Relaxed point defects in Mg4Te3S (Pmm2)

Each is one defect in a periodic cell, named by the atoms that it adds and removes. Nearby atoms may have rearranged, and its site needn't be the most stable one. Unless it was free, the lattice is the bulk crystal's, which may come from another functional.

Ge in place of one S atom (GeMg48S11Te36, charge -2), relaxed in r2SCAN+rVV10:
96
Lattice="0 8.8913 -12.3415 0 -8.8913 -12.3415 -13.2403 8.8913 0" pbc="T T T"
S -6.665 4.435 -23.067
Mg -6.639 2.416 -21.634
Mg -2.145 2.448 -21.629
Mg -11.032 6.439 -21.637
Mg -6.639 6.458 -21.638
Te -4.406 2.348 -20.005
Te -8.83 6.524 -19.951
Te -0.014 2.291 -19.883
Te -13.233 6.517 -19.948
Mg -4.413 -0.011 -18.584
Mg -0.007 -0.038 -18.474
Mg -8.817 8.866 -18.486
Mg -4.391 4.437 -18.169
Mg -0.005 -4.462 -18.115
Mg -8.818 4.438 -18.115
Mg 0 4.431 -18.139
Te -6.574 -0.014 -16.872
Te -2.254 -0.01 -16.868
S -11.031 4.433 -16.896
S -6.579 4.437 -16.925
S -2.214 4.433 -16.888
Te -6.571 8.89 -16.877
Te -11.028 8.85 -16.827
Mg -2.258 -2.442 -15.496
Mg -6.567 2.416 -15.496
Mg -2.195 2.415 -15.464
Mg -6.569 6.462 -15.5
Mg -2.192 6.452 -15.466
Mg -11.031 11.303 -15.469
Mg -11.032 2.447 -15.409
Mg -11.031 6.414 -15.402
Te -0.075 -6.561 -13.876
Te -0.076 -2.353 -13.875
Te -8.75 2.333 -13.875
Te -8.748 6.541 -13.873
Te -4.44 -2.366 -13.789
Te -4.385 2.341 -13.786
Te -4.387 6.53 -13.793
Te -13.234 11.212 -13.795
Te -8.829 11.216 -13.794
Te -13.233 15.443 -13.795
Mg -13.196 8.828 -12.351
Mg -8.866 8.832 -12.351
Mg -13.195 0.043 -12.348
Mg -8.87 0.048 -12.345
Mg -4.413 -0.013 -12.346
Mg -4.41 8.878 -12.343
Mg -4.464 -4.459 -11.957
Mg -0.04 -4.457 -11.97
Mg -8.787 4.437 -11.968
Mg -4.359 4.438 -11.96
Mg -13.213 13.328 -11.992
Mg -8.85 13.329 -11.989
Ge -11.034 4.432 -10.888
S -2.306 -4.461 -10.738
Te -6.633 0.003 -10.692
Te -2.19 -0.026 -10.694
S -6.518 4.437 -10.741
S -2.157 4.434 -10.728
Te -6.632 8.872 -10.691
Te -2.189 8.891 -10.69
S -11.033 13.327 -10.733
Te -11.033 -0.042 -10.639
Te -11.031 8.917 -10.645
Mg -2.145 -2.475 -9.294
Mg -2.183 2.411 -9.297
Mg -11.038 2.534 -9.285
Mg -6.678 2.453 -9.293
Mg -11.03 6.339 -9.294
Mg -6.678 6.422 -9.293
Mg -2.183 6.454 -9.294
Mg -11.031 11.323 -9.296
Te -4.406 -2.37 -7.668
Te -4.416 2.349 -7.668
Te -4.418 6.523 -7.667
Te -0.01 -2.33 -7.552
Te -8.812 2.305 -7.551
Te -8.812 6.568 -7.55
Te -13.233 11.234 -7.609
Te -8.83 11.241 -7.606
Mg -4.411 -0.01 -6.247
Mg -0.009 -0.001 -6.146
Mg -8.816 8.899 -6.143
Mg -8.823 4.437 -5.8
Mg -4.433 4.435 -5.829
S -2.245 4.431 -4.586
Te -2.252 -0.018 -4.533
S -11.031 4.436 -4.54
S -6.609 4.438 -4.548
Te -11.034 8.904 -4.497
Mg -2.258 2.409 -3.156
Mg -6.629 2.42 -3.125
Mg -11.029 6.458 -3.125
Mg -6.633 6.454 -3.122
Te -4.439 2.338 -1.445
Te -8.83 6.554 -1.447

Ge in place of one S atom (GeMg48S11Te36, charge -1, atomic moments summing to 0.4 μB), relaxed in r2SCAN+rVV10:
96
Lattice="0 8.8913 -12.3415 0 -8.8913 -12.3415 -13.2403 8.8913 0" pbc="T T T"
S -6.677 4.446 -23.084
Mg -6.641 2.432 -21.647
Mg -2.203 2.43 -21.634
Mg -11.034 6.411 -21.62
Mg -6.639 6.461 -21.649
Te -0.001 -2.359 -19.959
Te -4.428 2.346 -19.989
Te -8.826 6.531 -19.96
Te -13.223 11.205 -19.993
Mg -4.413 0 -18.549
Mg -0.001 0.002 -18.526
Mg -8.829 8.893 -18.528
Mg -4.408 4.445 -18.172
Mg -13.224 13.337 -18.219
Mg -0.004 -4.443 -18.122
Mg -8.824 4.449 -18.12
S -2.195 4.445 -16.958
Te -6.606 0.002 -16.876
Te -2.219 -0.001 -16.877
S -11.034 4.448 -16.894
S -6.6 4.448 -16.92
Te -11.034 8.866 -16.854
Te -6.609 8.892 -16.88
Mg -2.222 -2.431 -15.485
Mg -6.606 2.433 -15.486
Mg -2.196 2.443 -15.51
Mg -2.199 6.447 -15.509
Mg -6.607 6.462 -15.486
Mg -11.034 11.326 -15.508
Mg -11.035 2.456 -15.422
Mg -11.034 6.439 -15.42
Te -0.046 -6.517 -13.825
Te -4.44 -2.353 -13.826
Te -0.044 -2.376 -13.822
Te -8.785 2.375 -13.824
Te -4.389 2.352 -13.826
Te -0.001 2.358 -13.843
Te -8.784 6.519 -13.821
Te -4.391 6.539 -13.824
Te -0.003 6.53 -13.844
Te -8.827 11.25 -13.841
Mg -8.818 0.012 -12.412
Mg -4.414 0 -12.378
Mg -0.003 -0.013 -12.411
Mg -8.821 8.881 -12.406
Mg -4.416 8.892 -12.378
Mg -4.499 -4.446 -11.998
Mg -4.331 4.444 -11.998
Mg -13.215 13.336 -12.01
Mg -8.854 13.34 -12.011
Mg -0.151 -4.449 -11.88
Mg -8.68 4.444 -11.88
Te -11.031 -0.161 -10.771
Ge -11.036 4.457 -10.806
Te -11.034 9.062 -10.765
S -11.034 13.341 -10.755
S -2.367 -4.446 -10.71
Te -6.624 0 -10.711
Te -2.2 0.002 -10.717
S -6.464 4.445 -10.711
S -2.152 4.446 -10.742
Te -6.624 8.893 -10.71
Te -2.201 8.891 -10.72
Mg -11.036 2.285 -9.444
Mg -11.033 6.62 -9.432
Mg -2.201 -2.431 -9.292
Mg -6.628 2.433 -9.29
Mg -2.188 2.43 -9.308
Mg -6.626 6.459 -9.291
Mg -2.187 6.463 -9.309
Mg -11.033 11.382 -9.274
Te -8.849 2.316 -7.65
Te -4.429 -2.349 -7.648
Te -4.399 2.347 -7.647
Te -0.002 2.363 -7.616
Te -4.398 6.544 -7.648
Te -13.224 6.579 -7.648
Te -8.842 6.579 -7.646
Te -8.826 11.254 -7.613
Mg -4.414 -0.001 -6.209
Mg -0.003 0.002 -6.182
Mg -8.827 8.893 -6.181
Mg -8.844 4.446 -5.875
Mg -4.42 4.446 -5.831
S -11.034 4.445 -4.603
S -6.633 4.445 -4.616
S -2.229 4.446 -4.579
Te -2.222 0 -4.535
Te -11.036 8.919 -4.51
Mg -6.633 2.443 -3.168
Mg -6.631 6.448 -3.17
Mg -11.036 6.457 -3.169
Mg -2.224 2.431 -3.145
Te -4.441 2.352 -1.485
Te -8.827 6.534 -1.504
Mg -0.003 0.01 -0.073

Na in place of one Mg atom (Mg23NaS6Te18, charge +1), loosely relaxed in r2SCAN+rVV10:
48
Lattice="0 8.8913 -6.1707 0 8.8913 6.1707 13.2403 0 0" pbc="T T T"
Mg 8.581 8.876 -5.984
Te 1.607 9.5 -5.329
Te 6.306 8.94 -4.473
Te 10.84 8.867 -4.444
Mg 2.155 11.44 -3.277
Mg 6.661 6.471 -3.166
Mg 10.994 6.458 -3.173
Mg 11.017 11.248 -3.109
Mg 6.625 11.355 -3.07
Mg 2.254 5.744 -2.697
Te 4.629 2.502 -1.542
Te 13.201 6.495 -1.485
Te 4.478 6.618 -1.471
Te 0.035 11.159 -1.508
Te 4.332 11.283 -1.534
Te 0.056 15.347 -1.477
Te 8.97 2.272 -1.418
Te 8.832 6.502 -1.443
Te 8.833 11.241 -1.406
Te 4.468 15.478 -1.389
Te 8.891 15.505 -1.42
Te 0.44 2.283 -1.124
Mg 0.087 8.862 -0.033
Mg 8.898 8.862 -0.008
Mg 4.479 8.977 -0.038
Mg 0.05 13.286 0.291
Mg 8.889 13.37 0.342
Mg 8.854 4.425 0.376
Mg 4.546 4.525 0.394
Mg 4.486 13.328 0.354
Mg 0.047 4.56 0.527
S 11.05 4.361 1.595
S 2.318 4.585 1.563
Te 2.282 8.813 1.633
Te 6.681 8.898 1.64
S 2.25 13.18 1.577
S 11.117 13.305 1.602
S 6.702 13.358 1.573
S 6.694 4.469 1.657
Te 11.14 8.814 1.695
Mg 10.985 11.299 2.909
Mg 2.439 11.17 2.978
Mg 6.818 11.344 2.981
Mg 11.103 6.272 3.089
Mg 2.269 6.451 3.132
Mg 6.673 6.488 3.093
Na 11.654 8.877 5.075
Mg 4.239 9.05 6.005

Na in place of one Mg atom (Mg23NaS6Te18, charge +3), relaxed in r2SCAN+rVV10:
48
Lattice="0 8.8913 -6.1707 0 8.8913 6.1707 13.2403 0 0" pbc="T T T"
Mg 4.41 8.922 -6.072
Mg 8.825 8.959 -6.095
Te 11.203 9.018 -4.664
Te 2.039 8.962 -4.622
Te 6.625 8.946 -4.46
Mg 10.862 6.604 -3.36
Mg 2.427 6.547 -3.348
Mg 2.55 11.302 -3.266
Mg 10.675 11.334 -3.277
Mg 6.63 6.508 -3.114
Mg 6.623 11.341 -3.063
Te 13.231 11.849 -1.954
Te 0.014 14.681 -1.925
Te 0.023 6.203 -1.822
Te 4.418 2.281 -1.488
Te 8.784 2.324 -1.498
Te 13.202 3.391 -1.525
Te 4.398 6.557 -1.476
Te 8.875 6.586 -1.494
Te 4.44 11.192 -1.363
Te 8.8 11.217 -1.358
Te 4.453 15.47 -1.351
Te 8.772 15.496 -1.352
Mg 4.417 8.838 0.038
Mg 8.804 8.856 0.034
Mg 4.573 4.411 0.239
Mg 8.674 4.451 0.235
Mg 4.509 13.324 0.349
Mg 13.222 8.026 0.414
Mg 8.711 13.356 0.351
Mg 13.237 13.389 0.597
Mg 13.236 3.934 1.256
S 2.398 4.419 1.492
S 10.84 4.46 1.499
S 2.25 13.363 1.5
S 10.982 13.409 1.489
S 6.623 4.448 1.646
Te 6.612 8.831 1.676
S 6.61 13.353 1.668
Te 2.139 8.895 1.782
Te 11.078 8.919 1.784
Mg 2.532 6.353 2.957
Mg 10.719 6.379 2.982
Mg 6.599 11.283 2.994
Mg 10.903 11.526 3.027
Mg 6.615 6.45 3.098
Mg 2.284 11.494 3.058
Na 0.029 8.848 5.463

Na in place of one Mg atom (Mg23NaS6Te18, atomic moments summing to 0.6 μB), relaxed in r2SCAN+rVV10:
48
Lattice="0 8.8913 -6.1707 0 8.8913 6.1707 13.2403 0 0" pbc="T T T"
Mg 8.669 8.892 -6.025
Te 1.999 8.904 -4.73
Te 6.412 8.895 -4.47
Te 10.925 8.883 -4.421
Mg 2.139 6.5 -3.22
Mg 2.151 11.296 -3.203
Mg 6.604 6.441 -3.099
Mg 11.029 6.468 -3.101
Mg 6.607 11.347 -3.094
Mg 11.024 11.299 -3.107
Te 4.522 2.382 -1.501
Te 0.007 6.553 -1.451
Te 4.349 6.562 -1.507
Te 0.002 11.19 -1.46
Te 4.357 11.228 -1.497
Te 0.143 15.339 -1.468
Te 4.514 15.405 -1.482
Te 8.94 2.281 -1.449
Te 0.153 2.372 -1.423
Te 8.814 6.516 -1.426
Te 8.818 11.264 -1.424
Te 8.942 15.494 -1.441
Mg 0.055 8.875 0.028
Mg 4.438 8.89 -0.029
Mg 8.904 8.889 0.004
Mg 4.453 4.459 0.337
Mg 0.057 4.445 0.359
Mg 8.853 4.399 0.361
Mg 0.047 13.305 0.35
Mg 4.447 13.323 0.35
Mg 8.867 13.376 0.371
S 2.267 4.435 1.571
S 6.658 4.444 1.606
S 11.064 4.386 1.575
Te 6.664 8.887 1.625
S 2.25 13.344 1.575
S 6.662 13.343 1.602
S 11.077 13.367 1.597
Te 2.269 8.894 1.683
Te 11.1 8.88 1.73
Mg 11.169 6.332 3.036
Mg 2.295 6.422 3.029
Mg 6.73 6.465 3.039
Mg 6.737 11.316 3.023
Mg 2.283 11.366 3.04
Mg 11.184 11.415 3.057
Na 11.77 8.845 5.106
Mg 4.294 8.899 6.042

Na in place of one Mg atom (Mg23NaS6Te18, charge +2, atomic moments summing to 0.6 μB), loosely relaxed in r2SCAN+rVV10:
48
Lattice="0 8.8913 -6.1707 0 8.8913 6.1707 13.2403 0 0" pbc="T T T"
Mg 8.571 8.884 -6.095
Te 1.415 9.555 -5.308
Te 6.376 8.935 -4.483
Te 10.866 8.872 -4.295
Mg 2.148 11.469 -3.262
Mg 6.652 6.439 -3.194
Mg 11.079 6.313 -3.122
Mg 6.62 11.381 -3.101
Mg 11.088 11.398 -3.043
Mg 2.31 5.759 -2.724
Te 4.34 11.259 -1.562
Te 4.58 2.48 -1.472
Te 0.032 6.522 -1.5
Te 8.859 6.548 -1.509
Te 4.514 6.617 -1.464
Te 0.072 11.158 -1.476
Te 8.842 11.215 -1.458
Te 9.007 2.306 -1.41
Te 0.037 15.387 -1.437
Te 4.46 15.46 -1.368
Te 8.925 15.484 -1.42
Te 0.388 2.326 -1.17
Mg 0.112 8.866 -0.008
Mg 8.891 8.868 0.01
Mg 4.485 8.974 -0.031
Mg 0.088 13.297 0.289
Mg 8.885 13.337 0.337
Mg 4.545 4.55 0.417
Mg 8.867 4.474 0.367
Mg 4.49 13.29 0.35
Mg 0.079 4.587 0.505
S 11.074 4.393 1.559
S 6.714 4.504 1.649
S 2.316 4.597 1.572
Te 2.299 8.799 1.645
S 2.266 13.166 1.582
S 6.705 13.312 1.576
S 11.133 13.267 1.564
Te 11.143 8.795 1.68
Te 6.682 8.905 1.656
Mg 10.999 11.272 2.878
Mg 2.434 11.158 2.98
Mg 6.788 11.325 3.031
Mg 11.144 6.281 3.076
Mg 6.674 6.508 3.108
Mg 2.25 6.453 3.157
Na 11.582 8.884 5.023
Mg 4.217 9.004 6.039

Na in place of one Mg atom (Mg47NaS12Te36, charge -1), relaxed in r2SCAN+rVV10:
96
Lattice="0 8.8913 -12.3415 0 -8.8913 -12.3415 -13.2403 8.8913 0" pbc="T T T"
S -6.701 4.446 -23.093
Mg -6.634 2.437 -21.659
Mg -11.045 6.469 -21.665
Mg -6.635 6.454 -21.657
Mg -2.287 2.448 -21.638
Te 0 -2.354 -19.986
Te -0.001 2.359 -20.041
Te -8.84 6.538 -19.993
Te -4.468 2.333 -19.945
Mg 0 0.02 -18.572
Mg -4.43 -0.017 -18.536
Mg -8.812 8.875 -18.532
Mg -8.826 4.446 -18.165
Mg -4.416 4.445 -18.15
Mg -0.001 4.445 -18.2
Mg -0.001 -4.446 -18.148
Te -6.62 0 -16.857
Te -2.21 0.011 -16.907
S -11.022 4.444 -16.937
S -6.623 4.446 -16.92
S -2.197 4.446 -16.931
Te -11.032 8.898 -16.903
Te -6.621 8.891 -16.854
Mg -2.182 -2.43 -15.49
Mg -11.059 2.429 -15.49
Mg -6.619 2.437 -15.479
Mg -2.194 2.43 -15.496
Mg -11.059 6.458 -15.489
Mg -6.617 6.453 -15.478
Mg -2.195 6.462 -15.495
Mg -11.046 11.32 -15.495
Te -0.001 -6.531 -13.877
Te -0.001 -2.36 -13.879
Te -4.418 -2.356 -13.835
Te -4.402 2.347 -13.828
Te -0.001 2.347 -13.816
Te -8.823 2.356 -13.835
Te -8.823 6.537 -13.837
Te -4.4 6.541 -13.824
Te 0 6.544 -13.816
Te -8.841 11.241 -13.824
Mg 0 -0.059 -12.433
Mg -8.837 0.013 -12.385
Mg -4.404 -0.014 -12.385
Mg -8.837 8.878 -12.384
Mg -4.404 8.903 -12.384
Mg -4.502 -4.447 -11.988
Mg -8.739 4.446 -11.988
Mg -4.369 4.443 -12.007
Mg -0.001 4.445 -12.007
Mg -8.873 13.339 -12.007
Na 0 -4.444 -11.749
S -6.541 4.444 -10.752
Te -11.043 0.006 -10.719
Te -6.62 -0.001 -10.718
Te -2.198 -0.007 -10.719
S -2.187 4.445 -10.748
Te -11.043 8.883 -10.718
Te -6.621 8.891 -10.717
Te -2.198 8.898 -10.718
S -11.055 13.337 -10.748
S -2.492 -4.445 -10.636
S -10.75 4.445 -10.636
Mg -2.287 -2.447 -9.297
Mg -10.954 2.446 -9.297
Mg -6.606 2.436 -9.316
Mg -2.196 2.421 -9.324
Mg -10.955 6.443 -9.297
Mg -6.608 6.454 -9.317
Mg -2.196 6.469 -9.324
Mg -11.046 11.313 -9.325
Te -0.002 -2.36 -7.699
Te -4.401 2.353 -7.652
Te -4.403 6.535 -7.655
Te -8.839 11.247 -7.655
Te -4.468 -2.333 -7.602
Te -8.774 2.333 -7.602
Te -0.001 2.353 -7.644
Te -8.774 6.559 -7.603
Mg -4.429 0.016 -6.19
Mg -0.002 -0.021 -6.23
Mg -8.812 8.909 -6.194
Mg -8.826 4.446 -5.809
Mg -4.416 4.445 -5.824
Te -2.209 -0.007 -4.561
S -11.045 4.444 -4.59
S -6.619 4.445 -4.579
S -2.219 4.446 -4.596
Te -11.032 8.88 -4.565
Mg -11.047 6.461 -3.154
Mg -6.624 2.438 -3.136
Mg -2.182 2.433 -3.147
Mg -6.622 6.454 -3.138
Te -4.419 2.353 -1.495
Te -8.84 6.544 -1.486
Mg -0.001 0.059 -0.091

As in place of one Te atom (AsMg24S6Te17, charge +1), relaxed in r2SCAN+rVV10:
48
Lattice="0 8.8913 -6.1707 0 8.8913 6.1707 13.2403 0 0" pbc="T T T"
Te 11.126 8.831 -4.476
Te 2.251 8.873 -4.544
Te 6.665 8.884 -4.507
Mg 6.8 11.35 -3.193
Mg 11.024 6.345 -3.137
Mg 2.225 6.519 -3.083
Mg 6.629 6.457 -3.065
Mg 2.236 11.183 -3.054
Mg 11.233 11.178 -2.97
Te 4.341 2.381 -1.558
Te 4.577 11.451 -1.589
Te 0.013 2.291 -1.535
Te 8.828 2.297 -1.463
Te 13.215 6.445 -1.467
Te 8.822 15.416 -1.48
Te 13.199 15.385 -1.489
Te 4.471 15.538 -1.487
Te 8.856 6.506 -1.416
Te 4.402 6.57 -1.393
Te 8.949 11.188 -1.432
As 0.393 11.207 -1.154
Mg 12.499 8.882 -0.465
Mg 4.306 9.074 -0.255
Mg 4.467 0.097 -0.02
Mg 8.587 8.854 0.023
Mg 8.884 17.75 0.012
Mg 0.018 4.346 0.357
Mg 4.449 4.405 0.365
Mg 8.922 4.367 0.372
Mg 0.003 13.295 0.388
Mg 8.822 13.327 0.353
Mg 4.482 13.441 0.377
Te 1.686 9.7 0.732
S 6.693 4.452 1.544
S 2.244 13.524 1.544
S 2.212 4.276 1.599
Te 6.346 8.936 1.627
S 11.024 13.269 1.576
S 6.65 13.366 1.627
S 11.137 4.27 1.697
Te 10.817 8.814 1.668
Mg 2.15 11.516 2.914
Mg 11.01 6.358 3.006
Mg 6.645 6.469 2.964
Mg 6.617 11.348 3.047
Mg 11.011 11.269 3.018
Mg 2.244 5.78 3.456
Mg 0.056 8.863 6.131

As in place of one Te atom (AsMg24S6Te17, charge +3), relaxed in r2SCAN+rVV10:
48
Lattice="0 8.8913 -6.1707 0 8.8913 6.1707 13.2403 0 0" pbc="T T T"
Mg 9.046 8.931 -5.962
Te 11.37 8.876 -4.534
Te 6.763 8.934 -4.408
Mg 2.074 6.244 -3.369
Mg 11.024 11.338 -3.186
Mg 6.673 11.434 -3.178
Mg 11 6.441 -3.117
Mg 6.616 6.47 -3.09
Mg 2.198 11.88 -2.759
Te 4.264 6.617 -1.66
Te 13.158 2.614 -1.576
Te 0.018 6.571 -1.55
Te 13.181 11.145 -1.489
Te 8.845 11.245 -1.492
Te 4.495 11.307 -1.489
Te 8.733 2.296 -1.359
Te 4.357 2.384 -1.357
Te 8.816 6.598 -1.424
Te 8.676 15.52 -1.346
Te 0.12 15.188 -1.194
Te 3.97 15.669 -0.954
Mg 4.316 8.894 -0.112
Mg 13.166 8.82 -0.019
Mg 8.778 8.941 0.037
Mg 8.885 4.481 0.334
Mg 4.402 4.603 0.289
Mg 8.767 13.29 0.349
Mg 13.223 4.587 0.387
As 1.852 16.589 0.387
Mg 4.404 13.229 0.506
Mg 13.136 12.969 0.587
S 6.612 4.522 1.524
S 2.216 4.564 1.598
Te 2.148 8.87 1.625
S 2.179 13.04 1.576
S 10.911 13.33 1.614
S 6.612 13.381 1.615
S 11.058 4.542 1.678
Te 11.008 8.906 1.732
Te 6.47 9.012 1.694
Mg 6.94 6.552 2.727
Mg 2.18 6.546 2.999
Mg 10.863 6.526 3.107
Mg 2.214 11.178 3.12
Mg 10.855 11.365 3.072
Mg 6.552 11.483 3.122
Mg 5.631 9.013 5.503
Mg 13.03 9.095 5.645

As in place of one Te atom (AsMg24S6Te17, charge +2, atomic moments summing to 0.5 μB), relaxed in r2SCAN+rVV10:
48
Lattice="0 8.8913 -6.1707 0 8.8913 6.1707 13.2403 0 0" pbc="T T T"
Mg 8.715 8.889 -6.147
Te 6.447 8.964 -4.556
Te 10.955 8.856 -4.489
Mg 2.174 11.558 -3.362
Mg 6.65 6.476 -3.256
Mg 10.971 6.369 -3.19
Mg 11.007 11.342 -3.165
Mg 6.609 11.394 -3.148
Mg 2.256 5.824 -2.764
Te 13.195 6.533 -1.56
Te 0.045 11.18 -1.626
Te 4.322 11.273 -1.618
Te 4.467 2.542 -1.452
Te 8.8 6.562 -1.516
Te 4.485 6.666 -1.541
Te 8.818 11.218 -1.502
Te 13.222 15.262 -1.517
Te 8.899 2.355 -1.402
Te 4.411 15.427 -1.402
Te 8.808 15.432 -1.39
Te 0.368 2.351 -1.059
Mg 0.04 8.896 -0.113
Mg 4.451 9.002 -0.071
Mg 12.933 17.51 -0.128
Mg 8.833 8.892 -0.033
Mg 8.801 4.522 0.348
Mg 0.006 13.177 0.314
Mg 4.448 13.259 0.329
Mg 8.845 13.266 0.343
Mg 4.482 4.664 0.399
Mg 13.21 4.698 0.516
As 1.912 1.015 0.678
S 2.244 4.736 1.526
S 6.641 4.531 1.619
S 10.989 4.472 1.591
Te 11.102 8.823 1.613
Te 2.224 8.883 1.582
S 2.207 13.191 1.562
S 11.086 13.212 1.606
S 6.637 13.302 1.57
Te 6.623 8.929 1.651
Mg 2.326 11.203 2.983
Mg 10.921 11.194 2.962
Mg 6.725 11.338 3.045
Mg 10.95 6.426 3.073
Mg 6.629 6.512 3.086
Mg 2.249 6.575 3.102
Mg 4.4 8.962 5.951

As in place of one Te atom (AsMg48S12Te35, charge -1), relaxed in r2SCAN+rVV10:
96
Lattice="0 8.8913 -12.3415 0 -8.8913 -12.3415 -13.2403 8.8913 0" pbc="T T T"
S -6.617 4.458 -23.103
Mg -6.6 2.449 -21.652
Mg -11.053 6.493 -21.662
Mg -6.617 6.466 -21.654
Mg -2.01 2.475 -21.5
Te -0.001 -2.289 -19.979
Te -4.395 2.363 -20.004
As -0.001 2.404 -19.996
Te -8.83 6.56 -19.997
Mg -0.005 0.238 -18.727
Mg -4.389 0.026 -18.552
Mg -8.858 8.923 -18.554
Mg 0 4.274 -18.307
Mg -0.002 -4.395 -18.179
Mg -4.401 4.437 -18.164
Mg -8.826 4.468 -18.168
Te -6.611 0.009 -16.886
Te -2.169 0.011 -16.914
S -2.204 4.449 -16.937
S -11.034 4.467 -16.929
S -6.62 4.459 -16.925
Te -11.078 8.904 -16.917
Te -6.633 8.901 -16.89
Mg -2.198 -2.398 -15.498
Mg -6.616 2.446 -15.485
Mg -2.2 2.436 -15.517
Mg -11.038 2.458 -15.484
Mg -2.193 6.447 -15.504
Mg -11.045 6.495 -15.501
Mg -6.62 6.469 -15.481
Mg -11.044 11.327 -15.517
Te -0.001 -6.521 -13.815
Te -4.407 -2.352 -13.816
Te -0.001 -2.348 -13.808
Te -8.825 2.369 -13.822
Te -4.404 2.36 -13.825
Te -0.002 2.364 -13.823
Te -8.834 6.545 -13.821
Te -4.405 6.553 -13.826
Te -0.001 6.565 -13.815
Te -8.838 11.256 -13.825
Mg -8.851 0.019 -12.363
Mg -4.411 0.007 -12.381
Mg -0.001 0.013 -12.378
Mg -8.829 8.902 -12.382
Mg -4.39 8.905 -12.365
Mg -13.239 0.02 -12.345
Mg -4.385 -4.447 -11.971
Mg 0.001 -4.44 -11.957
Mg -8.855 4.452 -11.973
Mg -4.415 4.458 -11.998
Mg -0.001 4.46 -12
Mg -8.827 13.353 -11.998
S -6.625 4.46 -10.761
S -2.208 4.46 -10.755
S -11.034 13.357 -10.754
S -2.2 -4.447 -10.732
Te -11.035 0.048 -10.683
Te -6.619 0.012 -10.714
Te -2.207 0.008 -10.703
S -11.039 4.451 -10.732
Te -11.033 8.905 -10.705
Te -6.622 8.902 -10.715
Te -2.205 8.934 -10.686
Mg -2.183 -2.443 -9.302
Mg -2.206 2.449 -9.315
Mg -6.64 2.451 -9.31
Mg -11.054 6.456 -9.302
Mg -6.624 6.466 -9.311
Mg -2.187 6.488 -9.323
Mg -11.034 11.346 -9.314
Mg -11.23 2.482 -9.157
Te -8.846 2.37 -7.665
Te -4.417 2.364 -7.651
Te -4.41 6.555 -7.659
Te -8.823 11.258 -7.652
Te -4.411 -2.346 -7.649
Te 0.001 -2.339 -7.624
Te -0.001 2.378 -7.646
Te -8.83 6.55 -7.645
Mg -4.418 0.007 -6.21
Mg 0.001 0.014 -6.213
Mg -8.825 8.903 -6.207
Mg -8.84 4.44 -5.821
Mg -4.416 4.466 -5.826
S -11.037 4.45 -4.595
S -6.621 4.459 -4.581
S -2.208 4.466 -4.586
Te -2.21 0.015 -4.539
Te -11.032 8.909 -4.535
Mg -11.048 6.447 -3.161
Mg -6.626 2.444 -3.145
Mg -2.203 2.455 -3.144
Mg -6.62 6.469 -3.136
Te -4.416 2.363 -1.483
Te -8.837 6.559 -1.482
